Relaxed structures: ScAs3S6

In ScAs3S6, one S atom in 24 (site 2 of 6) was replaced by O, P or Cl. All runs used one cell of 40 atoms, in which the atoms and the lattice relaxed.

ScAs3S6 (P21/m), relaxed in r2SCAN+D3(BJ):
{"group": "P2_1/m", "cell": {"a": 10.903, "b": 3.527, "c": 11.365, "beta": 102.03}, "sites": [["As", "2e", 0.0391, 0.25, 0.2803], ["As", "2e", 0.3306, 0.75, 0.4262], ["As", "2e", 0.3979, 0.25, 0.8453], ["S", "2e", 0.0364, 0.25, 0.8958], ["S", "2e", 0.1191, 0.75, 0.4325], ["S", "2e", 0.2165, 0.25, 0.2083], ["S", "2e", 0.2557, 0.75, 0.7905], ["S", "2e", 0.3707, 0.25, 0.0364], ["S", "2e", 0.378, 0.25, 0.5626], ["Sc", "2e", 0.183, 0.75, 0.0268]]}

ScAs3S6 (P21/m), relaxed in rVV10:
{"group": "P2_1/m", "cell": {"a": 11.115, "b": 3.615, "c": 11.328, "beta": 105.25}, "sites": [["As", "2e", 0.0419, 0.25, 0.2886], ["As", "2e", 0.3339, 0.75, 0.4387], ["As", "2e", 0.3926, 0.25, 0.8514], ["S", "2e", 0.0354, 0.25, 0.8978], ["S", "2e", 0.1212, 0.75, 0.4479], ["S", "2e", 0.2216, 0.25, 0.2213], ["S", "2e", 0.2474, 0.75, 0.7947], ["S", "2e", 0.3732, 0.25, 0.0505], ["S", "2e", 0.3957, 0.25, 0.5805], ["Sc", "2e", 0.1846, 0.75, 0.0331]]}

O substituting for S (site 2 of 6) in ScAs3S6 (P21/m), 1 in 24, relaxed in r2SCAN+D3(BJ):
40
Lattice="0 -7.0144 0 10.8717 0 0.1192 -2.2397 3.5072 11.1385" pbc="T T T"
Sc 2.061 -4.384 0.272
S 3.947 -6.186 0.449
S 3.947 -2.582 0.449
Sc 1.872 -0.877 0.499
S 10.292 -4.384 1.173
S 10.184 -0.877 1.351
As 6.183 -4.384 1.722
As 6.186 -0.877 1.758
S 1.866 -6.111 2.394
S 7.602 -6.119 2.365
S 1.866 -2.657 2.394
S 7.602 -2.649 2.365
As -0.254 -2.64 3.15
As -0.254 0.886 3.15
As 2.555 -4.384 4.83
S 0.205 -0.877 4.819
As 2.564 -0.877 4.843
S 0.24 -4.384 4.857
S 5.75 -4.384 4.921
S 5.603 -0.877 4.945
S 8.256 -2.617 6.27
S 8.256 0.864 6.27
S 2.685 -2.635 6.357
As 5.979 -2.638 6.443
S 2.685 0.882 6.357
As 5.979 0.885 6.443
As 8.753 -0.877 7.688
As 9.168 2.63 8.516
S 1.007 -0.877 8.925
S 6.805 -0.877 8.855
S 6.949 2.63 8.952
O 1.455 2.63 9.107
As 2.412 -2.801 9.453
As 2.412 1.048 9.453
S -1.52 -2.693 10.021
S -1.52 0.94 10.021
S 4.7 -0.877 10.731
S 4.702 2.63 10.771
Sc 6.731 -2.624 10.909
Sc 6.731 0.871 10.909

O substituting for S (site 2 of 6) in ScAs3S6 (P21/m), 1 in 24, relaxed in rVV10:
40
Lattice="0 -7.1935 0 11.078 0 -0.2774 -2.6867 3.5967 10.979" pbc="T T T"
Sc 2.041 -4.496 0.261
S 3.953 -6.344 0.457
S 3.953 -2.648 0.457
Sc 1.861 -0.899 0.51
S 10.434 -4.496 0.77
S 10.337 -0.899 0.945
As 6.298 -4.496 1.356
As 6.316 -0.899 1.402
S 7.771 -6.27 1.96
S 7.771 -2.722 1.96
S 1.834 -6.268 2.437
S 1.834 -2.724 2.437
As -0.345 -2.701 3.219
As -0.345 0.903 3.219
S 5.582 -4.496 4.379
S 5.489 -0.899 4.395
As 2.506 -4.496 4.784
As 2.531 -0.899 4.764
S 0.093 -0.899 4.908
S 0.122 -4.496 4.963
S 8.259 -2.678 5.722
S 8.259 0.879 5.722
As 5.912 -2.709 5.929
As 5.912 0.911 5.929
S 2.805 -2.691 6.318
S 2.805 0.893 6.318
As 8.659 -0.899 7.247
As 8.953 -4.496 7.861
S 6.551 -0.899 8.268
S 6.679 2.698 8.346
S 0.529 -0.899 8.712
O 0.96 2.698 8.872
As 1.948 -2.875 9.214
As 1.948 1.077 9.214
S -1.986 -2.768 9.884
S -1.986 0.97 9.884
S 4.353 -0.899 10.129
S 4.374 2.698 10.172
Sc 6.426 -2.688 10.353
Sc 6.426 0.889 10.353

P substituting for S (site 2 of 6) in ScAs3S6 (P21/m), 1 in 24, spin-polarized, relaxed in r2SCAN+D3(BJ):
40
Lattice="0 -7.04 0 10.8609 0 0.1975 -2.1532 3.52 11.2859" pbc="T T T"
Sc 2.067 -4.4 0.287
S 3.957 -6.212 0.38
S 3.957 -2.588 0.38
Sc 1.888 -0.88 0.454
S 10.316 -4.4 1.271
S 10.205 -0.88 1.431
As 6.201 -4.4 1.912
As 6.176 -0.88 1.928
S 1.922 -6.137 2.369
S 1.922 -2.663 2.369
S 7.577 -6.161 2.588
S 7.577 -2.638 2.588
As -0.203 -2.651 3.119
As -0.203 0.891 3.119
S 0.274 -4.4 4.834
S 0.253 -0.88 4.801
As 2.583 -4.4 4.851
As 2.593 -0.88 4.855
S 5.807 -4.4 5.155
S 5.662 -0.88 5.177
S 2.68 -2.646 6.374
S 2.68 0.886 6.374
S 8.284 -2.627 6.527
S 8.284 0.867 6.527
As 6.002 -2.646 6.673
As 6.002 0.886 6.673
As 8.783 -0.88 7.942
As 9.14 2.64 8.711
P 1.233 2.64 8.777
S 1.16 -0.88 8.984
S 6.844 -0.88 9.115
S 6.917 2.64 9.22
As 2.604 -2.629 9.544
As 2.604 0.869 9.544
S -1.43 -2.7 10.137
S -1.43 0.94 10.137
S 4.853 -0.88 11.106
S 4.804 2.64 11.109
Sc 6.806 -2.645 11.164
Sc 6.806 0.885 11.164

P substituting for S (site 2 of 6) in ScAs3S6 (P21/m), 1 in 24, spin-polarized, relaxed in rVV10:
40
Lattice="0 -7.2101 0 11.1439 0 -0.2706 -2.6925 3.605 11.1034" pbc="T T T"
Sc 2.054 -4.506 0.279
S 3.986 -6.357 0.395
S 3.986 -2.655 0.395
Sc 1.897 -0.901 0.456
S 10.536 -4.506 0.795
S 10.438 -0.901 0.943
As 6.401 -4.506 1.475
As 6.37 -0.901 1.511
S 7.828 -6.305 2.118
S 7.828 -2.708 2.118
S 1.893 -6.285 2.408
S 1.893 -2.727 2.408
As -0.299 -2.711 3.174
As -0.299 0.909 3.174
S 5.622 -4.506 4.516
S 5.548 -0.901 4.535
As 2.523 -4.506 4.784
As 2.542 -0.901 4.775
S 0.139 -4.506 4.927
S 0.12 -0.901 4.89
S 8.282 -2.687 5.88
S 8.282 0.884 5.88
As 5.919 -2.712 6.068
As 5.919 0.91 6.068
S 2.804 -2.699 6.326
S 2.804 0.896 6.326
As 8.687 -0.901 7.416
As 8.86 -4.506 7.935
S 6.587 -0.901 8.425
S 6.588 2.704 8.519
P 0.638 2.704 8.553
S 0.583 -0.901 8.76
As 2.061 -2.704 9.287
As 2.061 0.902 9.287
S -1.979 -2.769 9.98
S -1.979 0.967 9.98
S 4.519 -0.901 10.413
S 4.433 2.704 10.434
Sc 6.477 -2.707 10.521
Sc 6.477 0.905 10.521

Cl substituting for S (site 2 of 6) in ScAs3S6 (P21/m), 1 in 24, relaxed in r2SCAN+D3(BJ):
40
Lattice="0 -7.1824 0 10.7574 0 0.1089 -2.2243 3.5912 11.138" pbc="T T T"
Sc 1.928 -4.489 0.296
S 3.875 -6.323 0.411
S 3.875 -2.655 0.411
Sc 1.794 -0.898 0.426
S 10.103 -4.489 1.178
S 10.037 -0.898 1.341
As 6.097 -0.898 1.846
As 6.04 -4.489 1.873
S 1.847 -6.256 2.323
S 7.473 -6.247 2.335
S 1.847 -2.722 2.323
S 7.473 -2.731 2.335
As -0.219 -2.694 3.206
As -0.219 0.898 3.206
S 0.315 -4.489 4.834
As 2.671 -4.489 4.789
S 0.308 -0.898 4.786
As 2.739 -0.898 4.769
S 5.726 -4.489 4.97
S 5.619 -0.898 4.966
S 2.776 -2.677 6.246
S 2.776 0.881 6.246
As 5.861 -2.698 6.446
S 8.173 -2.658 6.368
As 5.861 0.902 6.446
S 8.173 0.862 6.368
As 8.623 -0.898 7.809
As 8.895 -4.489 8.394
Cl 1.207 2.693 8.645
S 1.147 -0.898 8.891
S 6.643 -0.898 8.921
S 6.724 2.693 8.964
As 2.611 -2.541 9.558
As 2.611 0.746 9.558
S -1.544 -2.769 9.975
S -1.544 0.973 9.975
S 4.428 -0.898 10.793
S 4.604 2.693 10.845
Sc 6.656 -2.719 10.932
Sc 6.656 0.924 10.932

Cl substituting for S (site 2 of 6) in ScAs3S6 (P21/m), 1 in 24, relaxed in rVV10:
40
Lattice="0 -7.335 0 10.9971 0 -0.1283 -2.5187 3.6675 11.0645" pbc="T T T"
Sc 1.939 -4.584 0.303
S 3.924 -6.457 0.421
S 3.924 -2.712 0.421
Sc 1.818 -0.917 0.431
S 10.304 -4.584 0.943
S 10.254 -0.917 1.082
As 6.267 -0.917 1.626
As 6.215 -4.584 1.673
S 7.687 -6.381 2.103
S 7.687 -2.787 2.103
S 1.847 -6.393 2.372
S 1.847 -2.775 2.372
As -0.286 -2.756 3.255
As -0.286 0.923 3.255
S 5.663 -4.584 4.646
S 5.602 -0.917 4.637
As 2.64 -4.584 4.789
As 2.678 -0.917 4.761
S 0.21 -4.584 4.916
S 0.203 -0.917 4.887
S 8.278 -2.715 6.023
S 8.278 0.881 6.023
As 5.893 -2.751 6.156
As 5.893 0.917 6.156
S 2.857 -2.733 6.278
S 2.857 0.9 6.278
As 8.681 -0.917 7.569
As 8.853 -4.584 7.964
Cl 0.877 2.751 8.488
S 6.579 -0.917 8.578
S 6.641 2.751 8.599
S 0.844 -0.917 8.777
As 2.339 -2.612 9.415
As 2.339 0.778 9.415
S -1.831 -2.818 9.924
S -1.831 0.984 9.924
S 4.26 -0.917 10.438
S 4.479 2.751 10.488
Sc 6.573 -2.784 10.615
Sc 6.573 0.95 10.615
